Relaxed structures from a DFT study of these cases:
- an O vacancy with added F near the interface of amorphous Al2O3 on amorphous InGaZn4O7
- an O vacancy near the interface of amorphous Al2O3 on amorphous InGaZn4O7

They can include metastable forms and reference structures, such as a clean host or a free molecule. Learned potentials proposed many of the starting structures, and made any amorphous part.

A periodic cell (Al52FGa11In11O154Zn44, net moment 1 μB), relaxed in r2SCAN:
273
Lattice="11 0 0 0 11 0 0 0 25.5228" pbc="T T T"
Al 3.612 1.355 0.048
Zn 3.553 4.389 0.058
Zn 0.543 1.328 0.223
O 5.502 3.885 0.166
O 8.555 7.756 0.173
Al 10.672 4.572 0.354
Zn 2.225 6.983 0.412
Zn 5.078 8.639 0.402
Ga 6.631 0.5 0.519
Zn 10.503 7.9 0.46
O 6.995 9.731 0.592
In 7.553 5.809 0.682
O 3.197 8.853 0.798
Zn 8.609 2.3 1.432
O 2.983 5.596 1.444
O 6 7.2 1.429
O 3.943 1.875 1.702
O 10.409 1.543 1.832
O 6.862 1.365 2.123
O 7.739 3.971 2.063
O 10.843 4.46 2.14
O 0.874 7.596 2.08
In 7.741 8.443 2.136
In 5.684 3.186 2.283
Zn 4.461 6.505 2.387
O 8.671 6.577 2.542
Zn 1.345 5.679 2.591
Zn 2.363 8.893 2.65
Zn 10.718 10.888 2.805
O 9.543 9.345 2.969
O 1.674 10.678 3.034
Ga 3.052 0.949 3.058
Zn 0.326 2.764 3.172
O 4.875 4.866 3.33
Zn 10.502 7.675 3.528
In 8.936 4.806 3.633
O 3.805 7.902 3.617
O 6.962 9.575 3.675
Zn 6.338 0.593 3.836
O 2.152 2.423 3.809
O 4.419 10.96 3.789
O 5.438 2.474 4.422
Zn 5.237 8.99 4.442
O 1.943 5.463 4.451
Ga 8.669 10.011 4.623
O 10.188 3.353 4.71
In 3.42 3.844 4.679
O 10.305 0.16 4.797
Zn 5.746 5.781 4.824
O 0.964 8.395 4.819
O 9.944 6.333 5.02
Zn 2.624 7.28 5.07
Zn 1.078 10.35 5.197
O 7.562 5.017 5.269
O 7.683 0.443 5.352
Zn 4.372 0.64 5.647
O 6.38 7.408 5.564
In 0.363 4.832 5.756
Zn 9.444 1.602 5.875
Ga 8.157 6.871 5.904
O 8.939 8.669 5.865
O 2.516 0.31 6.133
O 4.665 4.686 6.086
In 6.465 3.271 6.167
O 5.032 9.8 6.218
In 10.812 8.011 6.578
O 1.872 3.598 6.655
O 3.321 7.727 6.806
Zn 1.517 1.683 6.917
Zn 6.661 10.796 6.903
O 5.458 1.478 7.084
O 8.215 2.479 7.129
Zn 5.403 8.154 7.22
Zn 2.961 9.645 7.315
O 0.596 6.214 7.414
O 0.878 9.556 7.415
O 10.742 1.503 7.574
O 8.704 6.845 7.737
Zn 4.687 5.139 7.954
O 6.243 4.04 8.224
Zn 2.377 6.822 8.182
O 6.777 9.596 8.413
Zn 9.711 2.889 8.48
Ga 1.98 3.836 8.512
O 5.594 6.771 8.545
Zn 4.231 1.212 8.559
Zn 0.113 10.862 8.601
Zn 6.969 2.311 8.726
Zn 7.294 5.641 8.794
Zn 10.238 5.748 8.866
O 3.875 10.328 8.928
O 2.603 2.163 8.975
O 3.123 5.136 9.114
In 8.371 8.476 9.138
O 8.795 4.486 9.286
O 0.394 4.039 9.388
O 9.548 10.137 9.643
O 2.375 7.759 9.812
O 5.692 1.396 9.941
Zn 5.691 10.222 10.029
O 8.565 2.051 10.059
O 10.393 7.156 10.213
O 1.156 10.994 10.274
Zn 5.549 7.315 10.392
O 7.535 7.073 10.45
Ga 8.536 0.347 10.716
In 2.849 9.638 10.667
Ga 1.052 7.293 10.948
In 2.146 1.718 11.011
Ga 8.415 3.724 10.987
Zn 3.514 5.142 11.085
O 4.757 8.86 11.247
Zn 0.376 4.402 11.329
O 7.182 10.325 11.297
Ga 5.437 2.451 11.396
O 6.626 3.882 11.379
Zn 10.768 9.977 11.356
O 3.766 3.253 11.666
O 3.466 0.333 11.848
O 9.579 4.932 11.811
Zn 8.991 6.933 11.765
O 1.703 5.785 11.941
O 4.917 6.161 11.936
O 1.184 8.805 11.995
O 9.677 0.369 12.166
O 0.673 2.668 12.151
Zn 6.426 5.312 12.744
O 9.399 8.623 12.684
O 8.511 2.779 13.047
Zn 4.769 7.886 12.966
Zn 7.773 9.635 12.998
O 5.649 1.593 13.13
Ga 10.158 1.887 13.056
Al 4.094 0.579 13.452
O 7.977 6.168 13.628
Al 1.988 6.125 13.74
Zn 0.057 8.613 13.651
Zn 4.189 3.409 13.818
Zn 9.302 4.818 13.753
O 3.044 7.54 13.863
Ga 7.049 2.418 14.14
O 6.378 8.343 14.099
O 3.159 1.783 14.24
Zn 1.482 2.754 14.18
O 6.099 4.083 14.314
O 2.638 4.568 14.325
O 0.385 6.766 14.267
O 0.142 1.263 14.414
O 4.226 10.018 14.366
O 10.689 3.86 14.465
O 7.219 10.674 14.595
O 1.263 9.674 14.812
Al 2.86 8.919 14.941
Al 7.594 7.303 14.956
Al 5.812 9.776 15.249
Al 0.352 0.01 15.549
O 7.761 1.915 15.794
O 9.14 7.777 15.827
O 9.691 10.424 15.949
Al 8.116 0.211 15.987
Al 5.861 4.8 16.042
O 4.27 5.71 16.043
Al 10.939 6.839 15.983
O 4.588 3.253 16.174
Al 10.801 3.856 16.187
Al 3.053 4.336 16.192
O 6.756 6.415 16.202
O 1.524 3.273 16.311
F 1.588 6.039 16.3
O 5.333 0.167 16.567
O 10.072 5.453 16.641
O 3.152 8.365 16.581
O 6.437 8.928 16.699
O 7.374 4.189 16.972
Al 9.713 9.004 16.996
O 0.874 0.554 17.058
Al 4.841 1.79 17.122
O 0.313 8.245 17.07
O 9.845 2.915 17.261
Al 7.947 2.56 17.537
Al 3.54 6.479 17.499
Al 1.607 1.991 17.564
Al 8.549 5.35 17.591
O 7.74 0.036 17.737
Al 6.421 7.469 17.793
Al 1.907 8.645 17.835
O 3.282 1.529 17.946
O 3.054 4.731 17.962
Al 6.09 10.264 17.994
O 6.165 2.353 18.216
O 5.053 6.532 18.461
O 7.784 6.616 18.562
O 2.436 7.215 18.663
O 9.45 9.438 18.689
O 2.213 10.041 18.832
O 1.084 2.937 18.955
O 8.774 1.916 19.102
Al 10.186 3.078 19.132
O 9.147 4.574 19.137
O 5.939 8.82 19.063
O 5.096 0.149 19.342
Al 8.931 0.157 19.26
Al 3.333 0.337 19.264
Al 2.501 4.187 19.531
Al 5.741 3.099 19.738
O 3.942 3.103 20.114
O 6.455 4.694 20.076
O 1.116 5.306 20.082
Al 5.191 5.926 20.117
O 0.715 8.417 20.145
Al 9.988 8.51 20.08
Al 8.166 5.635 20.186
O 10.666 0.265 20.263
Al 2.005 6.972 20.36
Al 1.173 10.149 20.429
O 9.32 7 20.482
O 3.56 5.576 20.648
Al 5.024 8.644 20.58
O 7.745 10.804 20.566
O 2.443 0.416 20.796
Al 6.102 0.35 20.9
O 10.512 3.037 20.963
O 3.296 8.339 20.995
O 5.91 2.078 21.164
O 5.854 7.166 21.199
Al 0.548 4.375 21.441
Al 10.734 1.433 21.684
O 9.514 9.195 21.656
O 5.287 9.979 21.672
Al 4.258 2.63 21.861
O 2.17 3.768 22.039
O 8.355 5.559 22.046
O 1.82 6.646 22.157
Al 9.02 7.304 22.213
Al 8.395 10.482 22.243
O 0.938 10.073 22.365
O 9.221 1.129 22.529
Al 3.272 5.335 22.527
Al 2.342 0.317 22.594
O 3.959 1.141 22.769
O 4.706 4.089 22.814
Al 2.965 8.07 22.773
O 1.063 1.619 22.934
O 6.824 0.324 22.989
O 10.768 4.824 22.976
O 7.62 7.955 23.014
Al 5.967 7.225 23.105
O 4.204 6.827 23.166
O 10.431 7.5 23.288
O 7.538 3.38 23.398
Al 8.939 4.583 23.358
Al 10.61 9.316 23.396
Al 5.056 10.556 23.403
O 3.245 9.844 23.498
Al 7.886 1.663 23.559
Al 0.811 6.359 23.683
Al 1.637 3.261 23.781
O 8.955 9.955 23.909
Al 6.027 4.22 24.01
O 2.264 5.085 24.093
O 5.739 8.869 24.109
O 6.532 5.881 24.213
O 1.934 7.862 24.25
Al 7.694 8.893 24.575
O 3.027 2.738 24.745
Al 2.112 9.572 25.032
O 5.038 0.413 25.088
O 0.39 3.155 25.109
O 9.062 4.724 25.136
O 0.289 9.54 25.101
O 8.001 1.475 25.281
O 0.328 6.141 25.439
O 2.167 0.329 25.496

A periodic cell (Al52FGa11In11O154Zn44, net moment 1 μB), relaxed in r2SCAN:
273
Lattice="11 0 0 0 11 0 0 0 25.5228" pbc="T T T"
Al 3.614 1.348 0.049
Zn 3.556 4.383 0.057
Zn 0.546 1.323 0.228
O 5.505 3.879 0.164
O 8.558 7.75 0.172
Al 10.674 4.566 0.354
Zn 2.226 6.978 0.411
Zn 5.081 8.632 0.402
Ga 6.631 0.493 0.519
Zn 10.505 7.894 0.459
O 6.996 9.723 0.592
In 7.555 5.803 0.68
O 3.199 8.848 0.796
Zn 8.611 2.292 1.431
O 2.987 5.591 1.442
O 6.004 7.193 1.428
O 3.949 1.867 1.702
O 10.41 1.536 1.835
O 6.865 1.358 2.122
O 7.742 3.966 2.06
O 10.847 4.455 2.139
O 0.877 7.591 2.078
In 7.744 8.438 2.139
In 5.688 3.182 2.286
Zn 4.464 6.5 2.389
O 8.678 6.573 2.541
Zn 1.35 5.673 2.591
Zn 2.366 8.889 2.651
Zn 10.72 10.883 2.815
O 9.546 9.339 2.977
O 1.677 10.673 3.034
Ga 3.056 0.944 3.059
Zn 0.33 2.76 3.173
O 4.877 4.862 3.331
Zn 10.505 7.667 3.526
In 8.94 4.801 3.633
O 3.81 7.899 3.616
O 6.967 9.57 3.68
Zn 6.343 0.591 3.841
O 2.158 2.419 3.807
O 4.423 10.957 3.794
O 5.453 2.473 4.417
Zn 5.244 8.982 4.447
O 1.947 5.459 4.452
Ga 8.673 10.003 4.634
O 10.192 3.348 4.709
In 3.423 3.838 4.684
O 10.309 0.152 4.806
Zn 5.75 5.773 4.826
O 0.968 8.389 4.817
O 9.949 6.329 5.022
Zn 2.629 7.276 5.071
Zn 1.081 10.342 5.202
O 7.566 5.011 5.268
O 7.689 0.439 5.358
O 6.382 7.4 5.57
Zn 4.372 0.629 5.652
In 0.367 4.824 5.756
Zn 9.45 1.597 5.887
Ga 8.158 6.859 5.912
O 8.939 8.662 5.881
O 2.517 0.301 6.14
O 4.67 4.679 6.089
In 6.473 3.263 6.173
O 5.039 9.793 6.221
O 1.881 3.588 6.648
In 10.818 7.998 6.575
O 3.324 7.722 6.808
Zn 1.52 1.673 6.931
Zn 6.663 10.799 6.909
O 5.459 1.476 7.076
O 8.226 2.485 7.136
Zn 5.411 8.152 7.229
Zn 2.966 9.639 7.322
O 0.6 6.203 7.417
O 0.881 9.545 7.417
O 10.744 1.498 7.583
O 8.704 6.824 7.744
Zn 4.698 5.142 7.953
O 6.251 4.04 8.225
Zn 2.38 6.817 8.183
O 6.784 9.597 8.417
Zn 9.712 2.884 8.506
Ga 1.994 3.833 8.502
Zn 4.246 1.21 8.56
O 5.596 6.77 8.555
Zn 0.107 10.85 8.6
Zn 6.992 2.329 8.752
Zn 7.301 5.624 8.836
Zn 10.227 5.731 8.863
O 3.894 10.323 8.929
O 2.615 2.161 8.97
O 3.13 5.133 9.116
In 8.387 8.482 9.119
O 8.799 4.473 9.35
O 0.401 4.027 9.368
O 9.56 10.133 9.663
O 2.389 7.756 9.815
O 5.697 1.399 9.943
Zn 5.712 10.228 10.04
O 8.57 2.041 10.062
O 10.4 7.158 10.193
O 1.183 10.986 10.258
O 7.534 7.09 10.44
Zn 5.548 7.318 10.398
In 2.866 9.635 10.665
Ga 8.565 0.353 10.757
Ga 1.054 7.292 10.936
In 2.154 1.715 11.006
Ga 8.431 3.687 11.074
Zn 3.533 5.141 11.085
Zn 0.385 4.389 11.297
O 4.766 8.862 11.263
O 7.194 10.338 11.314
Ga 5.449 2.462 11.395
O 6.619 3.907 11.364
Zn 10.807 10.007 11.368
O 3.771 3.253 11.671
Zn 8.991 6.948 11.724
O 9.613 4.952 11.832
O 3.462 0.328 11.858
O 1.704 5.78 11.932
O 4.931 6.157 11.952
O 1.182 8.79 12.003
O 9.738 0.393 12.176
O 0.706 2.681 12.159
O 9.39 8.611 12.693
Zn 6.473 5.324 12.751
O 8.467 2.693 12.922
Zn 4.747 7.869 12.975
Zn 7.761 9.613 13.001
O 5.654 1.597 13.125
Ga 10.167 1.943 13.097
Al 4.113 0.57 13.451
O 8.005 6.199 13.641
Zn 0.043 8.587 13.644
Al 1.971 6.095 13.729
Zn 4.202 3.403 13.808
Zn 9.588 5.146 13.776
O 3.002 7.518 13.873
Ga 7.071 2.446 14.105
O 6.347 8.321 14.116
Zn 1.516 2.708 14.171
O 0.294 6.657 14.237
O 3.197 1.768 14.269
O 6.099 4.09 14.308
O 2.619 4.545 14.32
O 0.19 1.217 14.389
O 10.579 3.724 14.427
O 4.215 10 14.367
O 7.209 10.643 14.594
O 1.237 9.612 14.829
Al 2.855 8.902 14.947
Al 7.581 7.305 14.97
Al 5.803 9.757 15.257
Al 0.35 10.981 15.543
O 7.768 1.911 15.756
O 9.144 7.756 15.841
O 9.684 10.409 15.94
Al 8.113 0.206 15.964
Al 5.858 4.784 16.04
O 4.266 5.702 16.034
Al 10.923 6.821 16
Al 10.757 3.78 16.149
O 4.584 3.25 16.174
Al 3.046 4.324 16.182
O 6.765 6.394 16.215
O 1.499 3.262 16.293
F 1.581 6.067 16.26
O 5.325 0.147 16.567
O 10.055 5.4 16.587
O 3.157 8.358 16.588
O 6.463 8.919 16.703
O 0.875 0.533 17.048
O 7.364 4.159 16.977
Al 9.708 8.998 17
Al 4.829 1.776 17.107
O 0.304 8.225 17.084
O 9.832 2.858 17.262
Al 7.932 2.521 17.533
Al 3.544 6.473 17.493
Al 1.596 1.978 17.553
Al 8.533 5.332 17.571
O 7.742 0.066 17.723
Al 6.425 7.46 17.8
Al 1.905 8.634 17.842
O 3.273 1.52 17.936
O 3.032 4.729 17.944
Al 6.096 10.262 17.996
O 6.15 2.33 18.207
O 5.054 6.52 18.458
O 7.791 6.604 18.557
O 2.436 7.202 18.66
O 9.436 9.44 18.687
O 2.213 10.034 18.83
O 1.078 2.927 18.943
O 8.753 1.922 19.127
Al 10.179 3.067 19.13
O 9.163 4.574 19.114
O 5.941 8.813 19.06
O 5.093 0.138 19.343
Al 8.929 0.162 19.265
Al 3.331 0.332 19.259
Al 2.494 4.178 19.517
Al 5.74 3.088 19.728
O 3.938 3.099 20.1
O 6.46 4.682 20.066
O 1.118 5.295 20.081
Al 5.195 5.914 20.117
O 0.713 8.413 20.134
Al 9.985 8.508 20.075
Al 8.178 5.624 20.174
O 10.663 0.262 20.257
Al 2.008 6.961 20.359
Al 1.172 10.144 20.426
O 9.322 6.997 20.476
O 3.562 5.57 20.643
Al 5.023 8.637 20.578
O 7.739 10.794 20.561
O 2.44 0.414 20.791
Al 6.097 0.344 20.905
O 10.515 3.03 20.96
O 3.295 8.332 20.991
O 5.902 2.073 21.158
O 5.855 7.158 21.195
Al 0.553 4.365 21.44
Al 10.734 1.427 21.683
O 9.514 9.191 21.652
O 5.285 9.97 21.672
Al 4.249 2.628 21.853
O 2.177 3.756 22.037
O 8.364 5.548 22.036
O 1.821 6.638 22.154
Al 9.021 7.295 22.207
Al 8.393 10.475 22.239
O 0.936 10.069 22.358
O 9.22 1.121 22.524
Al 3.275 5.328 22.524
Al 2.341 0.312 22.591
O 3.957 1.136 22.763
O 4.708 4.084 22.808
Al 2.966 8.064 22.771
O 1.062 1.613 22.932
O 6.821 0.32 22.982
O 10.773 4.814 22.975
O 7.623 7.946 23.011
Al 5.968 7.218 23.102
O 4.205 6.821 23.161
O 10.433 7.493 23.282
O 7.54 3.373 23.394
Al 8.941 4.575 23.355
Al 10.609 9.309 23.392
Al 5.055 10.549 23.402
O 3.244 9.839 23.494
Al 7.886 1.656 23.557
Al 0.813 6.351 23.681
Al 1.639 3.255 23.782
O 8.953 9.947 23.905
Al 6.029 4.213 24.007
O 2.266 5.078 24.09
O 5.742 8.862 24.107
O 6.534 5.874 24.207
O 1.935 7.855 24.247
Al 7.695 8.885 24.574
O 3.03 2.732 24.744
Al 2.113 9.566 25.031
O 5.039 0.407 25.085
O 0.393 3.148 25.11
O 9.064 4.719 25.132
O 0.29 9.533 25.096
O 8.001 1.467 25.279
O 0.329 6.136 25.436
O 2.168 0.323 25.494

A periodic cell (Al52FGa11In11O154Zn44, charge +1), relaxed in r2SCAN:
273
Lattice="11 0 0 0 11 0 0 0 25.5228" pbc="T T T"
O 2.176 0.316 0.013
Al 3.618 1.347 0.058
Zn 3.564 4.384 0.051
Zn 0.55 1.319 0.213
O 5.517 3.887 0.172
O 8.56 7.748 0.177
Al 10.68 4.569 0.355
Zn 2.249 6.963 0.383
Zn 10.515 7.899 0.438
Zn 5.088 8.635 0.394
Ga 6.641 0.496 0.515
O 6.998 9.725 0.591
In 7.561 5.81 0.667
O 3.206 8.836 0.796
Zn 8.62 2.299 1.421
O 2.992 5.591 1.444
O 6.016 7.192 1.433
O 3.956 1.872 1.712
O 10.421 1.548 1.842
O 6.875 1.361 2.123
O 7.762 3.976 2.067
O 10.85 4.463 2.147
O 0.875 7.597 2.084
In 7.749 8.446 2.13
In 5.705 3.187 2.273
Zn 4.465 6.51 2.378
Zn 1.352 5.692 2.578
O 8.703 6.596 2.569
Zn 2.363 8.889 2.634
Zn 10.721 10.89 2.808
O 9.543 9.357 2.97
Ga 3.056 0.944 3.057
O 1.677 10.673 3.053
Zn 0.338 2.768 3.169
O 4.885 4.87 3.32
Zn 10.486 7.669 3.515
In 8.951 4.811 3.637
O 3.807 7.902 3.615
O 6.96 9.572 3.671
Zn 6.33 0.601 3.841
O 2.163 2.421 3.814
O 4.416 10.968 3.813
O 5.469 2.493 4.399
O 1.958 5.454 4.441
Zn 5.254 8.966 4.445
Ga 8.662 10.006 4.619
O 10.21 3.362 4.714
In 3.442 3.838 4.651
O 10.301 0.157 4.806
Zn 5.751 5.763 4.823
O 0.95 8.376 4.824
O 9.961 6.31 5.041
Zn 2.623 7.285 5.062
Zn 1.065 10.328 5.194
O 7.57 5.009 5.269
O 7.679 0.435 5.357
O 6.373 7.387 5.575
Zn 4.343 0.576 5.677
In 0.388 4.825 5.742
O 8.935 8.644 5.838
Zn 9.444 1.575 5.905
Ga 8.148 6.854 5.915
O 4.655 4.67 6.08
O 2.487 0.271 6.163
In 6.466 3.25 6.168
O 5.048 9.771 6.217
In 10.793 7.971 6.575
O 1.853 3.578 6.654
O 3.303 7.715 6.808
Zn 6.658 10.79 6.907
Zn 1.519 1.658 6.959
O 5.435 1.466 7.06
O 8.219 2.478 7.132
Zn 5.397 8.149 7.238
O 0.594 6.178 7.412
O 0.84 9.512 7.436
Zn 2.912 9.611 7.356
O 10.734 1.489 7.591
O 8.724 6.851 7.742
Zn 4.694 5.135 7.947
O 6.25 4.039 8.205
Zn 2.37 6.802 8.184
O 6.782 9.591 8.415
Zn 9.706 2.869 8.52
Ga 1.984 3.826 8.506
Zn 4.241 1.196 8.563
O 5.593 6.761 8.55
Zn 0.096 10.839 8.613
Zn 6.989 2.337 8.759
Zn 7.297 5.621 8.844
Zn 10.22 5.726 8.877
O 3.881 10.31 8.922
O 2.6 2.146 8.953
O 3.126 5.123 9.107
In 8.379 8.487 9.152
O 8.791 4.466 9.341
O 0.391 4.023 9.367
O 9.553 10.135 9.667
O 2.373 7.753 9.805
O 5.693 1.395 9.934
Zn 5.706 10.222 10.042
O 8.559 2.038 10.058
O 10.391 7.16 10.19
O 1.181 10.982 10.259
O 7.529 7.072 10.435
Zn 5.539 7.305 10.398
In 2.86 9.625 10.671
Ga 8.562 0.355 10.768
Ga 1.044 7.294 10.937
In 2.155 1.707 11.009
Ga 8.422 3.681 11.08
Zn 3.525 5.131 11.092
O 6.607 3.909 11.343
Zn 0.382 4.383 11.303
O 4.762 8.852 11.256
O 7.199 10.314 11.301
Ga 5.441 2.459 11.39
Zn 10.803 10.015 11.39
O 3.757 3.24 11.646
Zn 8.981 6.942 11.736
O 3.475 0.321 11.842
O 9.609 4.947 11.825
O 1.698 5.778 11.922
O 4.926 6.151 11.946
O 1.182 8.79 12.002
O 9.738 0.408 12.176
O 0.709 2.678 12.152
Zn 6.468 5.317 12.749
O 9.396 8.618 12.674
O 8.455 2.687 12.901
Zn 4.746 7.863 12.978
Zn 7.757 9.605 13.003
O 5.654 1.595 13.112
Ga 10.165 1.96 13.111
Al 4.12 0.555 13.441
O 8.007 6.202 13.626
Zn 0.038 8.578 13.647
Al 1.968 6.086 13.727
Zn 4.211 3.385 13.834
Zn 9.597 5.154 13.776
O 2.998 7.51 13.865
Ga 7.072 2.439 14.101
O 6.351 8.319 14.106
Zn 1.523 2.691 14.173
O 0.282 6.639 14.222
O 3.2 1.751 14.254
O 6.103 4.085 14.301
O 2.618 4.532 14.306
O 0.203 1.201 14.374
O 10.551 3.694 14.413
O 4.217 9.987 14.356
O 7.206 10.645 14.585
O 1.235 9.598 14.826
Al 2.854 8.892 14.946
Al 7.581 7.301 14.967
Al 5.803 9.755 15.255
Al 0.35 10.971 15.539
O 7.773 1.908 15.745
O 9.149 7.75 15.829
O 9.683 10.401 15.931
Al 8.114 0.202 15.958
Al 5.859 4.781 16.039
O 4.265 5.696 16.025
Al 10.921 6.813 15.995
Al 10.746 3.762 16.138
O 4.578 3.242 16.157
Al 3.04 4.323 16.176
F 1.583 6.063 16.235
O 6.762 6.391 16.206
O 1.492 3.256 16.28
O 5.325 0.141 16.559
O 10.053 5.386 16.569
O 3.159 8.349 16.585
O 6.478 8.918 16.696
O 0.873 0.528 17.042
O 7.364 4.152 16.973
Al 9.708 8.992 16.997
Al 4.826 1.772 17.102
O 0.303 8.214 17.081
O 9.828 2.846 17.26
Al 1.593 1.974 17.548
Al 7.929 2.51 17.532
Al 3.549 6.472 17.488
Al 8.538 5.321 17.568
O 7.742 0.075 17.718
Al 6.431 7.457 17.796
Al 1.905 8.627 17.841
O 3.271 1.519 17.93
O 3.029 4.727 17.935
Al 6.1 10.26 17.99
O 6.145 2.33 18.201
O 5.06 6.514 18.452
O 7.798 6.6 18.547
O 2.439 7.195 18.658
O 9.435 9.44 18.683
O 2.214 10.03 18.825
O 1.077 2.926 18.936
O 8.75 1.923 19.133
Al 10.18 3.063 19.13
O 9.171 4.574 19.112
O 5.941 8.811 19.054
O 5.094 0.135 19.334
Al 8.932 0.163 19.264
Al 3.331 0.33 19.252
Al 2.493 4.174 19.507
Al 5.741 3.09 19.725
O 3.938 3.102 20.098
O 6.465 4.682 20.066
O 1.125 5.29 20.083
Al 5.199 5.915 20.114
O 0.715 8.409 20.131
Al 9.985 8.509 20.072
Al 8.182 5.622 20.17
O 10.665 0.259 20.256
Al 2.012 6.958 20.357
Al 1.175 10.141 20.42
O 9.318 7 20.475
O 3.567 5.573 20.645
Al 5.025 8.64 20.574
O 7.74 10.793 20.561
O 2.442 0.415 20.786
Al 6.097 0.345 20.891
O 10.523 3.026 20.962
O 3.296 8.336 20.991
O 5.901 2.071 21.155
O 5.856 7.161 21.194
Al 0.561 4.359 21.442
Al 10.739 1.422 21.683
O 9.519 9.19 21.655
O 5.287 9.975 21.67
Al 4.248 2.63 21.851
O 2.184 3.753 22.048
O 8.372 5.544 22.037
O 1.824 6.637 22.155
Al 9.024 7.294 22.206
Al 8.393 10.474 22.238
O 0.943 10.066 22.354
O 9.224 1.119 22.526
Al 3.28 5.331 22.523
Al 2.347 0.311 22.582
O 3.958 1.14 22.767
O 4.711 4.083 22.815
Al 2.967 8.068 22.767
O 1.065 1.607 22.944
O 6.825 0.32 22.993
O 10.782 4.809 22.981
O 7.626 7.942 23.012
Al 5.969 7.221 23.097
O 4.207 6.826 23.166
O 10.433 7.492 23.288
O 7.547 3.374 23.401
Al 8.95 4.573 23.353
Al 10.611 9.312 23.383
Al 5.06 10.559 23.399
O 3.246 9.845 23.502
Al 7.893 1.655 23.556
Al 0.814 6.351 23.676
Al 1.643 3.253 23.785
O 8.957 9.947 23.907
Al 6.036 4.213 24.004
O 2.275 5.082 24.098
O 5.747 8.865 24.106
O 6.534 5.877 24.212
O 1.934 7.861 24.244
Al 7.697 8.886 24.568
O 3.028 2.729 24.758
Al 2.118 9.568 25.031
O 5.044 0.41 25.093
O 0.395 3.149 25.119
O 9.069 4.721 25.136
O 0.294 9.543 25.094
O 8.014 1.469 25.281
O 0.338 6.138 25.441
